Relaxed point defects in CdMg4O5 (I4/m)

Each is one defect in a periodic cell, named by the atoms that it adds and removes. Nearby atoms may have rearranged, and its site needn't be the most stable one. Unless it was free, the lattice is the bulk crystal's, which may come from another functional.

One O vacancy (Cd8Mg32O39, charge +2), loosely relaxed in r2SCAN:
79
Lattice="-6.846 6.846 0 -6.846 -6.846 0 -6.846 0 8.6801" pbc="T T T"
O -7.603 -4.704 0.044
O -10.27 -3.423 0.015
O -6.089 -2.185 0.009
O -9.03 -0.757 0.01
O -2.142 -0.757 0.044
O -11.548 0.756 0.045
O -4.661 0.754 0.009
O -7.602 2.184 0.009
O -10.268 3.422 0.015
O -6.089 4.702 0.045
Cd -13.692 0 0.064
O -9.379 -5.632 2.17
Mg -7.628 -4.542 2.171
Cd -10.269 -3.424 2.169
O -8.111 -2.606 2.17
Mg -12.91 -2.304 2.169
Mg -6.152 -2.03 2.169
O -4.24 -1.265 2.169
O -11.158 -1.216 2.169
Mg -8.874 -0.694 2.169
O -6.846 -0.001 2.168
Mg -4.817 0.694 2.17
Mg -11.388 0.781 2.17
O -9.452 1.264 2.17
Mg -7.54 2.028 2.17
O -12.477 2.534 2.171
O -5.582 2.606 2.17
Cd -10.268 3.423 2.169
O -8.061 4.311 2.169
Mg -9.149 6.063 2.169
Mg -9.556 -5.503 4.341
O -10.267 -3.424 4.324
O -6.089 -2.186 4.33
O -12.935 -2.145 4.296
Mg -10.982 -1.344 4.341
O -15.835 -0.757 4.295
O -9.031 -0.757 4.33
Cd -13.692 -0.002 4.275
O -11.548 0.755 4.295
O -4.661 0.755 4.33
O -14.448 2.142 4.295
O -7.602 2.184 4.331
Mg -12.348 2.708 4.341
O -10.269 3.421 4.324
Mg -8.19 4.135 4.342
Mg -12.338 -4.157 4.366
Mg -8.199 -2.691 4.367
Cd -6.845 -0.001 4.362
Mg -9.536 1.352 4.366
Mg -11.001 5.491 4.365
Mg -11.621 -6.141 6.509
O -12.443 -4.193 6.506
Cd -10.269 -3.424 6.51
O -14.94 -2.655 6.514
O -8.094 -2.655 6.506
Mg -12.985 -2.07 6.512
O -11.038 -1.249 6.514
Mg -15.762 -0.708 6.511
Mg -8.915 -0.707 6.509
O -13.692 0.001 6.468
Mg -11.622 0.706 6.511
O -16.346 1.247 6.514
O -9.499 1.248 6.506
Mg -14.398 2.069 6.511
Mg -7.552 2.068 6.509
O -12.443 2.654 6.515
Cd -10.269 3.422 6.51
Mg -12.985 4.775 6.509
O -11.036 5.596 6.505
O -6.845 -0.003 6.55
Mg -12.347 -4.137 8.678
Mg -15.045 -2.691 8.654
Mg -11.001 -1.355 8.653
Mg -17.828 -1.345 8.679
Cd -13.692 -0.001 8.655
Mg -9.556 1.342 8.678
Mg -16.382 1.352 8.653
Mg -12.338 2.689 8.654
Mg -15.035 4.136 8.679

One O vacancy (Cd8Mg32O39, charge +1, atomic moments summing to 0.5 μB), loosely relaxed in r2SCAN:
79
Lattice="-6.846 6.846 0 -6.846 -6.846 0 -6.846 0 8.6801" pbc="T T T"
O -7.617 -4.682 0.033
O -10.269 -3.423 0.006
O -2.164 -0.771 0.032
O -11.526 0.768 0.034
O -10.269 3.422 0.006
O -6.076 4.681 0.033
Cd -13.691 0 0.224
O -9.443 -5.603 2.17
Mg -7.601 -4.598 2.17
Cd -10.268 -3.424 2.169
O -8.099 -2.626 2.17
Mg -12.936 -2.249 2.169
Mg -6.141 -2.037 2.169
O -4.221 -1.253 2.169
O -11.095 -1.244 2.169
Mg -8.882 -0.706 2.169
O -6.846 -0.001 2.17
Mg -4.81 0.705 2.17
Mg -11.442 0.755 2.17
O -9.47 1.252 2.171
Mg -7.551 2.036 2.17
O -12.448 2.596 2.17
O -5.593 2.625 2.17
Cd -10.268 3.422 2.17
O -8.089 4.248 2.169
Mg -9.095 6.089 2.169
Cd -13.693 -0.001 4.114
Mg -9.562 -5.507 4.343
O -10.269 -3.424 4.333
O -12.921 -2.167 4.307
O -6.084 -2.171 4.342
Mg -10.975 -1.341 4.343
O -15.858 -0.77 4.306
O -9.016 -0.762 4.342
O -11.528 0.769 4.308
O -4.675 0.761 4.343
O -14.461 2.164 4.307
O -7.608 2.169 4.344
Mg -12.352 2.715 4.343
O -10.268 3.422 4.333
Mg -8.186 4.129 4.343
Mg -12.344 -4.153 4.367
Mg -8.194 -2.695 4.366
Cd -6.845 -0.001 4.388
Mg -9.541 1.347 4.367
Mg -10.998 5.497 4.366
O -13.691 0 6.408
Mg -11.633 -6.149 6.542
O -12.437 -4.194 6.512
Cd -10.269 -3.424 6.51
O -14.945 -2.654 6.508
O -8.099 -2.655 6.51
Mg -12.993 -2.059 6.478
O -11.038 -1.255 6.508
Mg -15.75 -0.699 6.478
Mg -8.903 -0.7 6.541
Mg -11.633 0.697 6.479
O -16.345 1.253 6.51
O -9.498 1.253 6.512
Mg -14.39 2.057 6.478
Mg -7.543 2.056 6.542
O -12.437 2.653 6.509
Cd -10.269 3.422 6.51
Mg -12.992 4.787 6.541
O -11.037 5.591 6.51
O -6.845 -0.003 6.611
Cd -13.691 -0.001 8.631
Mg -12.352 -4.13 8.677
Mg -15.039 -2.695 8.653
O -12.929 -2.171 8.676
Mg -17.821 -1.341 8.677
Mg -10.997 -1.348 8.653
O -15.861 -0.763 8.676
O -11.522 0.761 8.677
Mg -16.386 1.346 8.654
Mg -9.562 1.339 8.677
O -14.454 2.169 8.676
Mg -12.344 2.694 8.654
Mg -15.031 4.129 8.677

One Cd vacancy (Cd7Mg32O40, charge -2), loosely relaxed in r2SCAN:
79
Lattice="-6.846 6.846 0 -6.846 -6.846 0 -6.846 0 8.6801" pbc="T T T"
O -6.076 -2.181 0
Mg -4.131 -1.379 0
Mg -11.069 -1.258 0
Cd -6.843 0 0
O -11.465 0.8 0
O -4.661 0.764 0.001
O -6.043 4.621 0.001
Mg -7.533 -4.861 2.068
Mg -12.999 -1.981 2.07
O -13.689 0.002 2.144
Mg -11.706 0.69 2.069
Mg -8.823 6.156 2.066
O -9.494 -5.609 2.171
Cd -10.265 -3.423 2.161
O -8.104 -2.632 2.175
Mg -6.143 -2.091 2.166
O -4.211 -1.26 2.175
O -11.036 -1.237 2.172
Mg -8.934 -0.698 2.164
O -6.844 0 2.18
Mg -4.752 0.701 2.167
O -9.477 1.261 2.174
Mg -7.544 2.09 2.164
O -5.583 2.633 2.173
O -12.45 2.652 2.17
Cd -10.264 3.424 2.162
O -8.08 4.194 2.171
Mg -9.554 -5.509 4.343
Mg -12.351 -4.135 4.334
O -10.265 -3.424 4.337
Mg -8.179 -2.713 4.336
O -12.913 -2.177 4.349
O -6.067 -2.177 4.332
Mg -10.976 -1.337 4.345
O -15.865 -0.775 4.346
O -9.019 -0.776 4.329
Cd -13.689 0 4.316
O -11.513 0.775 4.348
O -4.665 0.774 4.332
Mg -9.555 1.336 4.334
O -14.463 2.175 4.346
O -7.618 2.177 4.328
Mg -12.352 2.711 4.343
O -10.266 3.423 4.339
Mg -8.18 4.134 4.344
Mg -10.977 5.509 4.335
Cd -6.842 -0.001 4.364
O -12.451 -4.195 6.506
Cd -10.265 -3.423 6.515
O -8.08 -2.654 6.508
O -14.948 -2.633 6.503
Mg -12.988 -2.092 6.515
O -11.055 -1.26 6.504
Mg -15.78 -0.701 6.511
O -13.688 -0.001 6.499
O -6.844 0 6.535
Mg -11.598 0.7 6.514
O -9.494 1.236 6.507
O -16.32 1.26 6.504
Mg -14.387 2.091 6.512
O -12.427 2.633 6.503
Cd -10.265 3.422 6.516
O -11.037 5.606 6.508
Mg -11.707 -6.158 6.611
Mg -8.826 -0.692 6.609
Mg -7.532 1.981 6.61
Mg -13 4.863 6.611
O -14.487 -4.625 8.677
Mg -12.429 -4.225 8.679
O -17.111 -3.423 8.679
Mg -15.066 -2.713 8.679
O -15.871 -0.768 8.678
O -9.066 -0.797 8.678
Mg -9.465 1.263 8.679
Mg -16.399 1.379 8.679
O -14.454 2.182 8.678
Mg -12.309 2.71 8.678
O -17.113 3.422 8.678
Mg -14.95 4.226 8.679

One interstitial O atom (Cd8Mg32O41, charge -2), loosely relaxed in r2SCAN:
81
Lattice="-6.846 6.846 0 -6.846 -6.846 0 -6.846 0 8.6801" pbc="T T T"
Mg -5.473 -4.122 0.025
O -10.15 -3.471 0.006
Mg -10.975 -1.332 0.003
Cd -13.698 -0.064 0.12
O -7.715 5.292 1.309
O -9.507 1.16 2.148
Mg -7.546 1.888 2.123
O -9.516 -5.554 2.166
Mg -7.522 -4.652 2.162
Cd -10.306 -3.412 2.153
O -8.079 -2.635 2.168
Mg -6.096 -2.039 2.16
O -11.07 -1.279 2.167
O -4.181 -1.192 2.157
Mg -8.944 -0.751 2.172
O -6.837 -0.038 2.156
Mg -4.766 0.73 2.151
Mg -11.553 0.753 2.174
O -5.592 2.582 2.158
O -12.334 2.854 2.151
Cd -10.15 3.486 2.168
Mg -9.017 6.231 2.219
O -13.472 0.509 2.262
Mg -6.307 4.521 2.262
O -8.12 3.544 2.722
Mg -9.553 -5.467 4.341
O -10.278 -3.431 4.325
Mg -8.195 -2.699 4.347
O -6.068 -2.152 4.345
Mg -11.008 -1.337 4.305
O -15.862 -0.761 4.327
O -9.022 -0.796 4.327
Cd -13.684 -0.028 4.267
O -11.466 0.78 4.332
O -4.656 0.772 4.334
Mg -9.525 1.401 4.345
Mg -12.322 2.716 4.305
Mg -12.386 -4.184 4.388
O -12.921 -2.216 4.367
Cd -6.827 -0.035 4.369
O -14.485 2.226 4.352
O -10.333 3.438 4.398
Mg -10.96 5.494 4.35
Mg -8.213 4.032 4.511
O -7.54 2.02 4.608
O -11.12 -1.249 6.414
Mg -8.941 -0.655 6.448
O -13.732 -0.003 6.45
Mg -11.608 0.718 6.442
O -12.456 2.597 6.436
O -10.971 5.646 6.447
Mg -11.617 -6.131 6.543
Cd -10.276 -3.387 6.488
O -14.941 -2.628 6.542
O -8.091 -2.635 6.469
Mg -12.988 -2.08 6.489
Mg -15.773 -0.688 6.487
O -16.336 1.276 6.505
O -9.527 1.303 6.459
Mg -14.398 2.078 6.456
Mg -12.951 4.791 6.488
O -12.416 -4.187 6.55
O -6.8 -0.015 6.574
Mg -7.527 2.004 6.601
Cd -10.32 3.445 6.55
O -9.245 -0.596 8.36
O -12.672 4.577 8.423
Mg -15.06 4.205 8.548
Mg -11.007 -1.31 8.618
Cd -13.708 0.001 8.631
Mg -9.563 1.346 8.627
O -14.472 2.183 8.639
Mg -12.36 2.689 8.622
O -14.417 -4.65 8.671
O -10.254 -3.391 8.654
Mg -15.027 -2.718 8.659
O -12.915 -2.144 8.651
O -15.861 -0.777 8.671
O -18.329 0.79 8.664
O -11.585 0.811 8.652
Mg -16.401 1.375 8.675

One interstitial O atom (Cd8Mg32O41, charge -1, atomic moments summing to 0.9 μB), loosely relaxed in r2SCAN:
81
Lattice="-6.846 6.846 0 -6.846 -6.846 0 -6.846 0 8.6801" pbc="T T T"
Mg -5.49 -4.138 0.011
Cd -6.912 6.726 0.097
O -7.91 5.037 1.427
Mg -7.516 1.892 2.105
O -5.581 2.611 2.142
O -9.512 -5.543 2.166
Mg -7.514 -4.694 2.154
Cd -10.278 -3.404 2.153
O -8.076 -2.636 2.161
Mg -13.035 -2.219 2.21
Mg -6.096 -2.051 2.156
O -11.084 -1.266 2.164
O -4.167 -1.201 2.155
Mg -8.938 -0.735 2.168
O -6.825 -0.026 2.151
O -13.562 0.335 2.205
Mg -4.765 0.735 2.153
Mg -11.594 0.753 2.157
O -9.503 1.192 2.15
O -12.365 2.786 2.156
Cd -10.164 3.479 2.161
Mg -9.032 6.273 2.254
O -8.062 3.579 2.731
O -10.273 -3.422 4.322
Mg -8.19 -2.703 4.332
O -6.066 -2.155 4.337
Mg -10.992 -1.333 4.319
O -15.859 -0.756 4.335
O -9.02 -0.78 4.319
Cd -13.677 -0.009 4.291
O -11.488 0.784 4.326
O -4.658 0.778 4.333
Mg -9.535 1.391 4.334
O -14.464 2.206 4.336
Mg -12.316 2.726 4.313
Mg -9.561 -5.449 4.353
Mg -12.385 -4.161 4.363
O -12.907 -2.185 4.367
Cd -6.83 -0.023 4.361
O -10.313 3.445 4.368
Mg -10.968 5.502 4.352
Mg -8.191 4.086 4.536
O -7.564 2.059 4.552
O -11.079 -1.235 6.448
Mg -8.939 -0.659 6.443
Mg -11.632 -6.13 6.543
O -12.428 -4.185 6.536
Cd -10.29 -3.398 6.484
O -8.087 -2.643 6.453
Mg -12.968 -2.071 6.509
Mg -15.768 -0.679 6.505
O -13.709 0.009 6.471
Mg -11.608 0.728 6.46
O -16.336 1.274 6.504
O -9.527 1.297 6.456
Mg -14.389 2.065 6.457
O -12.45 2.634 6.464
Cd -10.292 3.442 6.523
Mg -12.948 4.788 6.489
O -10.986 5.637 6.467
O -14.931 -2.616 6.551
O -6.811 -0.013 6.559
Mg -7.531 2.011 6.583
O -9.143 -0.591 8.408
Mg -15.076 4.133 8.482
O -12.762 4.639 8.503
Mg -10.966 -1.305 8.631
Cd -13.687 -0.009 8.637
Mg -9.56 1.374 8.622
O -14.464 2.175 8.644
Mg -12.34 2.714 8.632
O -14.434 -4.658 8.673
O -17.05 -3.436 8.674
O -10.244 -3.392 8.657
Mg -15.026 -2.712 8.666
O -12.895 -2.153 8.664
Mg -17.821 -1.325 8.667
O -15.859 -0.764 8.676
O -18.351 0.78 8.668
O -11.553 0.806 8.656
Mg -16.408 1.36 8.674

One interstitial Mg atom (Cd8Mg33O40, charge +2), loosely relaxed in r2SCAN:
81
Lattice="-6.846 6.846 0 -6.846 -6.846 0 -6.846 0 8.6801" pbc="T T T"
O -7.639 -4.647 0.004
Mg -5.477 -4.128 0.035
Mg -8.211 -2.717 0.034
O -6.051 -2.198 0.005
Mg -4.116 -1.354 0.011
O -9.012 -0.75 0.006
O -11.524 0.746 0.005
Mg -2.728 1.354 0.01
O -10.304 -3.413 0.05
O -10.232 3.413 0.053
Mg -12.926 -1.674 1.796
Mg -7.615 1.679 1.804
O -11.046 -1.233 2.146
O -6.854 -0.093 2.13
O -13.683 0.095 2.131
O -9.494 1.229 2.145
O -5.702 2.53 2.089
O -7.986 4.315 2.097
O -9.52 -5.595 2.182
Mg -7.558 -4.745 2.171
Cd -10.32 -3.439 2.207
O -8.116 -2.677 2.17
Mg -6.132 -2.101 2.171
O -4.169 -1.252 2.183
Mg -8.962 -0.782 2.168
Mg -4.751 0.683 2.154
Mg -11.575 0.78 2.165
O -12.42 2.677 2.17
Cd -10.216 3.438 2.207
Mg -8.939 6.163 2.155
Mg -6.838 3.423 3.26
Mg -9.485 -5.54 4.34
Mg -8.164 -2.711 4.337
O -6.1 -2.151 4.338
O -9.017 -0.748 4.326
Cd -13.673 -0.055 4.303
Cd -6.862 0.052 4.301
O -11.52 0.747 4.325
O -14.435 2.149 4.338
Mg -12.371 2.709 4.337
Mg -11.049 5.538 4.342
O -10.167 -3.431 4.38
O -12.79 -2.282 4.423
Mg -10.95 -1.328 4.355
O -15.882 -0.776 4.362
O -4.653 0.776 4.361
Mg -9.586 1.324 4.352
O -7.744 2.277 4.411
O -10.367 3.428 4.378
Mg -11.934 -4.189 4.713
Mg -8.598 4.187 4.702
O -8.067 -2.628 6.503
O -11.025 -1.253 6.515
Mg -8.913 -0.695 6.499
O -13.7 -0.036 6.458
O -6.835 0.034 6.456
Mg -11.621 0.693 6.498
O -16.366 1.255 6.502
O -9.507 1.252 6.512
Mg -14.396 2.055 6.474
O -12.466 2.627 6.504
Mg -12.984 4.789 6.474
O -11.015 5.59 6.502
Mg -11.617 -6.179 6.572
O -12.409 -4.211 6.6
Cd -10.176 -3.375 6.586
O -14.97 -2.639 6.594
Mg -12.964 -2.093 6.556
Mg -15.764 -0.671 6.57
Mg -7.57 2.093 6.553
Cd -10.355 3.375 6.584
Mg -17.782 -1.349 8.618
Cd -13.645 -0.087 8.606
Cd -6.892 0.089 8.604
Mg -16.446 1.346 8.619
O -14.479 2.142 8.592
Mg -12.361 2.696 8.634
Mg -15.019 4.148 8.634
O -12.905 4.703 8.589
O -9.014 -0.762 8.678
O -11.52 0.759 8.675

One interstitial Cd atom (Cd9Mg32O40, charge +2), loosely relaxed in r2SCAN:
81
Lattice="-6.846 6.846 0 -6.846 -6.846 0 -6.846 0 8.6801" pbc="T T T"
O -7.646 -4.645 0.024
O -10.285 -3.401 0.038
O -6.046 -2.198 0.025
Mg -4.099 -1.353 0.013
O -9.013 -0.734 0.016
O -11.525 0.731 0.018
Mg -2.745 1.353 0.013
O -10.252 3.4 0.041
Mg -5.471 -4.129 0.059
Mg -8.22 -2.714 0.057
Mg -12.941 -1.645 1.718
Mg -7.606 1.648 1.714
O -5.628 2.436 1.884
O -8.056 4.396 1.912
O -6.857 -0.098 2.135
O -13.684 0.101 2.135
Mg -4.733 0.659 2.13
Mg -8.956 6.182 2.134
O -9.516 -5.592 2.184
Mg -7.556 -4.741 2.174
Cd -10.33 -3.446 2.201
O -8.125 -2.677 2.178
Mg -6.136 -2.104 2.172
O -4.174 -1.255 2.184
O -11.065 -1.244 2.161
Mg -8.959 -0.778 2.17
Mg -11.579 0.776 2.171
O -9.479 1.239 2.16
O -12.413 2.677 2.178
Cd -10.206 3.445 2.2
Cd -6.822 3.408 3.261
Mg -9.484 -5.541 4.335
Mg -8.162 -2.711 4.333
O -6.102 -2.143 4.326
O -15.874 -0.795 4.347
O -9.015 -0.75 4.323
Cd -13.667 -0.066 4.311
Cd -6.868 0.068 4.31
O -11.519 0.748 4.325
O -4.663 0.799 4.347
O -14.433 2.143 4.328
Mg -12.373 2.71 4.333
Mg -11.049 5.539 4.337
O -10.157 -3.432 4.376
Mg -10.927 -1.313 4.378
Mg -9.607 1.31 4.377
O -10.378 3.435 4.371
O -12.702 -2.207 4.614
O -7.838 2.21 4.608
Mg -11.892 -4.174 4.806
Mg -8.628 4.173 4.782
Mg -14.396 2.047 6.448
Mg -12.985 4.797 6.449
O -8.068 -2.623 6.483
Mg -8.911 -0.678 6.497
O -13.712 -0.018 6.471
O -6.822 0.019 6.47
Mg -11.619 0.677 6.499
O -16.383 1.257 6.49
O -12.465 2.624 6.481
O -11.004 5.588 6.49
Mg -11.621 -6.19 6.584
Cd -10.162 -3.363 6.589
O -14.97 -2.62 6.646
Mg -12.959 -2.085 6.617
O -10.998 -1.256 6.55
Mg -15.762 -0.661 6.577
O -9.532 1.253 6.553
Mg -7.579 2.087 6.614
Cd -10.362 3.364 6.582
O -12.411 -4.228 6.655
O -14.498 2.145 8.534
O -12.89 4.702 8.538
Mg -17.773 -1.354 8.609
O -9.01 -0.738 8.646
Cd -13.636 -0.099 8.605
Cd -6.902 0.101 8.603
O -11.522 0.732 8.639
Mg -16.457 1.35 8.608
Mg -12.351 2.691 8.565
Mg -15.026 4.156 8.575

One interstitial Cd atom (Cd9Mg32O40, charge +1, atomic moments summing to 0.7 μB), relaxed in r2SCAN:
81
Lattice="-6.846 6.846 0 -6.846 -6.846 0 -6.846 0 8.6801" pbc="T T T"
O -7.641 -4.645 0.025
O -10.276 -3.404 0.042
O -6.049 -2.202 0.026
Mg -4.098 -1.353 0.004
O -9.012 -0.737 0.016
O -11.525 0.735 0.017
Mg -2.745 1.351 0.004
O -10.262 3.403 0.044
Mg -5.46 -4.129 0.06
Mg -8.231 -2.718 0.06
Mg -12.949 -1.649 1.73
Mg -7.588 1.647 1.724
O -5.613 2.393 1.844
O -8.078 4.441 1.862
O -11.053 -1.227 2.144
O -6.874 -0.132 2.13
O -13.665 0.129 2.13
Mg -4.734 0.653 2.131
O -9.484 1.227 2.143
Mg -8.952 6.19 2.134
O -9.514 -5.594 2.176
Mg -7.561 -4.741 2.177
Cd -10.386 -3.449 2.208
O -8.132 -2.689 2.178
Mg -6.131 -2.106 2.177
O -4.175 -1.253 2.175
Mg -8.961 -0.783 2.174
Mg -11.575 0.782 2.174
O -12.406 2.687 2.178
Cd -10.155 3.447 2.209
Cd -6.835 3.416 3.256
Mg -9.485 -5.54 4.334
Mg -8.162 -2.708 4.331
O -6.11 -2.137 4.33
O -9.015 -0.753 4.333
Cd -13.665 -0.114 4.301
Cd -6.869 0.117 4.299
O -11.52 0.754 4.333
O -14.425 2.137 4.331
Mg -12.373 2.709 4.331
Mg -11.05 5.538 4.335
O -10.135 -3.45 4.379
Mg -10.923 -1.314 4.376
O -15.886 -0.785 4.365
O -4.649 0.785 4.365
Mg -9.613 1.312 4.375
O -10.397 3.453 4.378
O -12.669 -2.187 4.657
O -7.874 2.192 4.655
Mg -11.91 -4.165 4.786
Mg -8.616 4.166 4.777
Mg -14.396 2.037 6.448
Mg -12.985 4.808 6.448
O -8.065 -2.627 6.483
Mg -8.914 -0.678 6.505
O -13.71 -0.007 6.466
O -6.825 0.007 6.464
Mg -11.618 0.675 6.505
O -16.379 1.256 6.491
O -12.467 2.627 6.483
O -11.005 5.588 6.492
Mg -11.62 -6.189 6.581
Cd -10.17 -3.366 6.586
Mg -12.956 -2.089 6.623
O -10.986 -1.252 6.56
Mg -15.762 -0.659 6.58
O -9.545 1.249 6.561
Mg -7.579 2.089 6.621
Cd -10.36 3.366 6.583
O -12.407 -4.239 6.658
O -14.974 -2.607 6.656
O -14.509 2.139 8.529
O -12.878 4.707 8.533
Mg -17.772 -1.353 8.608
O -9.015 -0.723 8.631
Cd -13.634 -0.096 8.605
Cd -6.901 0.096 8.604
O -11.516 0.717 8.627
Mg -16.456 1.351 8.608
Mg -12.355 2.688 8.563
Mg -15.023 4.157 8.57

O in place of one Mg atom (Cd8Mg31O41, charge -2), loosely relaxed in r2SCAN:
80
Lattice="-6.846 6.846 0 -6.846 -6.846 0 -6.846 0 8.6801" pbc="T T T"
Mg -10.979 -1.356 0.002
Mg -3.935 -1.371 0.035
O -2.088 -0.726 0.002
O -4.656 0.737 0
Mg -9.56 1.378 0
O -9.929 3.47 0.019
O -6.572 -2.283 0.505
Mg -7.534 -4.719 2.095
Mg -11.619 0.728 2.123
Mg -7.573 2.073 2.145
Cd -10.39 3.362 2.084
O -9.507 -5.622 2.191
Cd -10.273 -3.453 2.192
Mg -12.975 -2.058 2.15
O -11.031 -1.266 2.188
O -4.185 -1.278 2.155
Mg -8.895 -0.736 2.167
O -13.687 -0.02 2.158
O -6.843 0.027 2.19
Mg -4.776 0.667 2.164
O -9.497 1.225 2.158
O -5.591 2.634 2.163
O -8.079 4.193 2.178
Mg -8.872 6.132 2.169
O -8.155 -2.686 2.328
Mg -6.142 -2.169 2.369
O -12.469 2.599 2.425
Mg -12.34 -4.164 4.274
O -12.926 -2.168 4.272
Mg -10.939 -1.35 4.319
O -15.844 -0.783 4.336
O -8.987 -0.762 4.323
Cd -13.681 0.033 4.315
O -4.646 0.715 4.283
Mg -9.557 1.335 4.323
O -7.654 2.165 4.277
O -10.256 3.43 4.306
Mg -8.228 4.105 4.277
Mg -10.953 5.495 4.345
Mg -9.563 -5.491 4.358
O -10.278 -3.442 4.386
Mg -8.252 -2.746 4.415
O -6.053 -2.174 4.409
Cd -6.833 0.024 4.356
O -11.501 0.741 4.368
O -14.491 2.155 4.419
Mg -12.356 2.676 4.408
O -12.482 -4.277 6.24
Mg -12.992 -2.151 6.305
O -10.927 -1.233 6.384
O -14.952 -2.668 6.489
O -8.08 -2.66 6.509
Mg -15.76 -0.719 6.516
Mg -8.896 -0.724 6.49
O -13.693 -0.021 6.486
O -6.848 -0.029 6.516
Mg -11.606 0.656 6.506
O -16.348 1.234 6.52
O -9.498 1.245 6.483
Mg -14.427 2.081 6.534
O -12.438 2.623 6.522
Cd -10.278 3.395 6.484
Mg -12.981 4.791 6.523
O -11.025 5.578 6.486
Mg -11.616 -6.12 6.553
Cd -10.445 -3.456 6.632
Mg -7.533 2.086 6.551
O -12.413 -2.131 8.134
Mg -15.189 -2.79 8.628
Cd -13.6 -6.656 8.675
O -14.683 -4.706 8.665
O -15.863 -0.812 8.671
Cd -13.67 -0.063 8.679
O -18.265 0.62 8.679
Mg -9.589 1.296 8.676
O -14.37 2.126 8.676
Mg -12.333 2.696 8.679
O -10.336 3.431 8.674
Mg -14.934 4.15 8.675
O -12.918 4.678 8.677

O in place of one Mg atom (Cd8Mg31O41, charge -4), relaxed in r2SCAN:
80
Lattice="-6.846 6.846 0 -6.846 -6.846 0 -6.846 0 8.6801" pbc="T T T"
Mg -7.507 -2.687 0.016
O -8.941 -0.862 0.012
O -2.215 -0.75 0.004
O -11.421 0.545 0.023
Mg -9.606 1.41 0.014
O -7.604 2.203 0.008
Mg -5.52 2.737 0.019
O -3.623 3.408 0.012
O -6.115 4.684 0.021
O -7.835 -4.648 0.054
Mg -10.913 -1.434 0.054
Cd -6.889 0.138 0.063
O -6.018 -1.654 0.653
Mg -7.542 -4.722 2.147
Cd -10.19 -3.442 2.146
Mg -12.987 -2.05 2.127
O -13.664 -0.021 2.131
Mg -4.796 0.589 2.092
Mg -11.613 0.721 2.121
O -9.549 1.24 2.136
O -5.602 2.691 2.133
Cd -10.404 3.375 2.099
Mg -8.939 6.122 2.123
O -9.441 -5.596 2.156
O -11.012 -1.27 2.211
Mg -8.839 -0.705 2.213
Mg -7.604 2.119 2.19
O -8.101 4.217 2.158
O -8.069 -2.661 2.315
O -4.05 -1.313 2.273
O -6.934 0.161 2.347
O -12.479 2.6 2.429
Mg -6.12 -2.069 2.458
O -4.536 0.606 4.044
Mg -12.312 -4.161 4.144
O -7.729 2.249 4.205
Mg -9.586 -5.512 4.326
O -12.901 -2.144 4.278
Mg -10.936 -1.348 4.334
Cd -13.687 0.083 4.285
O -10.298 3.429 4.346
Mg -8.248 4.145 4.274
Mg -10.92 5.492 4.336
O -10.293 -3.43 4.374
Mg -8.246 -2.708 4.441
O -6.069 -2.166 4.446
O -15.797 -0.755 4.351
O -9.005 -0.756 4.363
O -11.502 0.751 4.383
Mg -9.536 1.352 4.377
O -14.525 2.171 4.4
Mg -12.318 2.714 4.421
Cd -6.746 0.198 4.533
O -12.475 -4.949 5.86
Mg -13.031 -1.811 6.27
O -14.974 -2.561 6.356
O -8.165 -2.74 6.511
O -11.034 -1.199 6.459
Mg -8.942 -0.754 6.546
Mg -15.755 -0.725 6.547
O -13.706 0.066 6.497
O -9.524 1.233 6.511
Mg -14.489 2.115 6.515
O -12.466 2.65 6.517
Mg -13.01 4.704 6.543
O -10.988 5.514 6.492
Cd -10.78 -3.589 6.61
O -6.928 -0.312 6.605
Mg -11.59 0.74 6.552
O -16.375 1.206 6.552
Cd -10.171 3.387 6.559
Mg -14.095 -4.419 6.718
Mg -18.381 0.513 6.68
O -12.759 -3.165 7.506
Mg -11.074 -1.585 8.627
Mg -15.037 4.187 8.645
Cd -13.657 -6.648 8.656
O -11.533 0.83 8.675
Mg -9.603 1.331 8.673
O -16.879 3.441 8.659

O in place of one Mg atom (Cd8Mg31O41, charge -1, atomic moments summing to 0.9 μB), loosely relaxed in r2SCAN:
80
Lattice="-6.846 6.846 0 -6.846 -6.846 0 -6.846 0 8.6801" pbc="T T T"
Cd -6.746 -6.646 0.004
O -7.821 -4.682 0.002
Mg -3.91 -1.356 0.018
O -9.001 -0.839 0.002
O -2.074 -0.707 0.001
Cd -6.879 0.034 0.012
O -11.422 0.625 -0.001
O -6.52 -2.237 0.424
Mg -7.537 -4.737 2.118
O -4.201 -1.289 2.132
Mg -11.627 0.739 2.12
Cd -10.377 3.372 2.084
O -9.506 -5.623 2.189
Cd -10.288 -3.454 2.191
Mg -12.977 -2.042 2.15
O -11.027 -1.26 2.187
Mg -8.922 -0.728 2.175
O -13.688 -0.003 2.174
O -6.837 -0.041 2.181
Mg -4.761 0.662 2.167
O -9.493 1.237 2.151
Mg -7.581 2.098 2.159
O -5.599 2.612 2.152
O -8.08 4.194 2.175
Mg -8.87 6.13 2.17
O -8.145 -2.681 2.272
Mg -6.149 -2.151 2.392
O -12.474 2.642 2.399
Mg -12.34 -4.169 4.267
O -12.921 -2.173 4.267
Mg -10.949 -1.347 4.319
O -15.845 -0.784 4.339
O -8.995 -0.768 4.329
Cd -13.683 0.028 4.344
O -4.648 0.712 4.286
Mg -9.558 1.341 4.323
O -7.65 2.168 4.273
O -10.256 3.427 4.302
Mg -8.23 4.11 4.277
Mg -10.955 5.491 4.349
Mg -9.559 -5.505 4.352
O -10.268 -3.437 4.371
Mg -8.243 -2.742 4.401
O -6.064 -2.167 4.41
Cd -6.837 0.034 4.356
O -11.503 0.742 4.368
O -14.487 2.154 4.407
Mg -12.351 2.684 4.4
O -12.463 -4.251 6.247
Mg -12.988 -2.161 6.286
O -10.966 -1.258 6.441
O -14.942 -2.679 6.505
O -8.077 -2.653 6.504
Mg -15.756 -0.732 6.518
Mg -8.885 -0.716 6.497
O -13.654 -0.1 6.527
O -6.843 -0.016 6.519
Mg -11.6 0.659 6.505
O -16.327 1.228 6.524
O -9.498 1.241 6.487
Mg -14.428 2.109 6.516
O -12.444 2.607 6.524
Cd -10.283 3.395 6.481
Mg -12.975 4.802 6.524
O -11.016 5.581 6.486
Mg -11.616 -6.118 6.558
Cd -10.378 -3.473 6.587
Mg -7.528 2.094 6.562
O -12.394 -2.371 8.196
Mg -15.24 -2.8 8.657
Mg -17.838 -1.344 8.678
O -11.515 0.694 8.675
Mg -9.588 1.304 8.676
Mg -16.432 1.394 8.678
O -14.398 2.16 8.672
Mg -12.342 2.708 8.677
O -10.359 3.421 8.676
O -16.796 3.489 8.676
Mg -14.941 4.177 8.678
O -12.924 4.686 8.678
